Relaxed surfaces of VMg4O5 (C2/m)

Miller indices refer to the conventional cell with roughly a = 9.9 Å, b = 3.0 Å, c = 7.3 Å, beta = 119.5°. A slab's termination, or an adsorbate's site, needn't be the most stable one. Unless it was free, the lattice is the bulk crystal's, which may come from another functional.

A (31-2) slab (24 Mg, 30 O and 6 V atoms), relaxed in r2SCAN+U:
60
Lattice="6.7031 0 0 -0.0123 6.6813 0 0 0 25.2099" pbc="T T F"
V 0.004 0.017 7.336
O 4.655 0.68 7.333
O 0.683 2.052 7.252
O 3.343 3.335 7.322
Mg 1.334 4.017 7.345
O 6.002 4.636 7.332
O 2.04 6.004 7.32
Mg 2.681 1.341 7.359
Mg 5.344 2.667 7.364
Mg 4.018 5.334 7.372
Mg 4.683 0.645 9.442
O 2.697 1.316 9.444
V 0.657 1.985 9.426
Mg 3.335 3.329 9.434
O 1.339 4.029 9.404
Mg 6.011 4.647 9.436
Mg 2 6.003 9.424
O 5.321 2.658 9.452
O 4.007 5.325 9.45
O 6.666 6.62 9.459
O 4.679 0.631 11.548
Mg 2.669 1.311 11.54
O 3.36 3.301 11.546
Mg 3.997 5.315 11.544
O 1.999 6.019 11.502
O 0.635 1.926 11.589
Mg 5.346 2.63 11.556
V 1.319 3.973 11.552
O 5.982 4.646 11.554
Mg 6.671 6.635 11.558
O 2.675 1.324 13.621
Mg 4.668 0.62 13.654
Mg 0.641 1.94 13.67
O 5.335 2.619 13.662
Mg 3.33 3.297 13.652
O 1.299 3.913 13.708
Mg 6.004 4.616 13.666
O 4.019 5.285 13.656
V 1.979 5.959 13.657
O 6.641 6.63 13.664
O 4.692 0.592 15.758
V 2.653 1.265 15.784
O 0.613 1.935 15.766
Mg 5.331 2.605 15.768
O 3.335 3.311 15.751
Mg 1.298 3.929 15.786
O 5.993 4.607 15.759
Mg 3.989 5.285 15.774
O 1.959 5.902 15.806
Mg 6.666 6.603 15.776
Mg 4.669 0.583 17.846
Mg 5.983 4.598 17.838
Mg 0.629 1.91 17.851
O 5.358 2.57 17.877
V 3.306 3.233 17.874
O 1.257 3.928 17.89
O 3.999 5.296 17.878
Mg 1.964 5.914 17.865
O 6.658 6.596 17.888
O 2.627 1.198 17.958

A (101) slab (40 Mg, 50 O and 10 V atoms), relaxed in r2SCAN+U:
100
Lattice="5.9471 0 0 2.9737 15.005 0 0 0 23.0988" pbc="T T F"
V 1.486 1.507 7.283
V 4.459 1.507 7.283
O 2.973 3.09 7.306
O 5.947 3.09 7.306
O 2.973 6.028 7.306
O 5.947 6.028 7.306
Mg 4.461 7.514 7.345
Mg 7.434 7.514 7.345
O 2.974 9.004 7.308
O 5.947 9.004 7.308
O 2.973 11.982 7.274
O 5.947 11.982 7.274
O 2.973 14.929 7.309
O 5.946 14.929 7.309
Mg 1.487 4.546 7.351
Mg 4.46 4.546 7.351
Mg 4.461 10.487 7.352
Mg 7.434 10.487 7.352
Mg 4.46 13.477 7.356
Mg 7.434 13.477 7.356
Mg 2.973 0.016 9.415
Mg 5.947 0.016 9.415
O 1.486 1.513 9.416
O 4.46 1.513 9.416
Mg 2.973 3.019 9.404
Mg 5.947 3.019 9.404
O 1.487 4.516 9.435
O 4.46 4.516 9.435
Mg 2.973 6.003 9.431
Mg 5.947 6.003 9.431
O 1.487 7.5 9.411
O 4.46 7.5 9.411
Mg 2.974 8.993 9.436
Mg 5.947 8.993 9.436
O 4.46 10.445 9.445
O 7.434 10.445 9.445
V 2.974 12.004 9.438
V 5.947 12.004 9.438
O 4.46 13.564 9.451
O 7.434 13.564 9.451
O 2.974 0.007 11.549
O 5.947 0.007 11.549
Mg 1.487 1.498 11.544
Mg 4.46 1.498 11.544
O 2.973 2.992 11.503
O 5.947 2.992 11.503
Mg 1.487 4.493 11.537
Mg 4.46 4.493 11.537
O 2.973 5.947 11.543
O 5.947 5.947 11.543
V 4.46 7.51 11.549
V 7.434 7.51 11.549
O 2.974 9.072 11.556
O 5.947 9.072 11.556
Mg 4.461 10.526 11.562
Mg 7.434 10.526 11.562
O 2.974 12.027 11.596
O 5.947 12.027 11.596
Mg 4.46 13.521 11.555
Mg 7.434 13.521 11.555
O 1.487 1.455 13.648
O 4.46 1.455 13.648
Mg 0 -0.001 13.684
Mg 2.974 -0.001 13.684
V 2.974 3.015 13.661
V 5.947 3.015 13.661
O 1.487 4.575 13.653
O 4.461 4.575 13.653
Mg 2.974 6.027 13.662
Mg 5.947 6.027 13.662
O 4.461 7.52 13.688
O 7.434 7.52 13.688
Mg 2.974 9.016 13.668
Mg 5.947 9.016 13.668
O 4.461 10.503 13.664
O 7.434 10.503 13.664
Mg 2.974 12 13.695
Mg 5.948 12 13.695
O 4.461 13.506 13.683
O 7.434 13.506 13.683
Mg 1.487 1.542 15.743
Mg 4.461 1.542 15.743
Mg 1.487 4.532 15.747
Mg 4.46 4.532 15.747
Mg 4.461 10.474 15.748
Mg 7.434 10.474 15.748
O 2.974 0.09 15.79
O 5.948 0.09 15.79
O 2.974 3.037 15.825
O 5.947 3.037 15.825
O 2.974 6.015 15.791
O 5.947 6.015 15.791
Mg 4.46 7.505 15.754
Mg 7.434 7.505 15.754
O 2.974 8.991 15.793
O 5.947 8.991 15.793
O 2.974 11.929 15.793
O 5.948 11.929 15.793
V 4.461 13.512 15.816
V 7.435 13.512 15.816
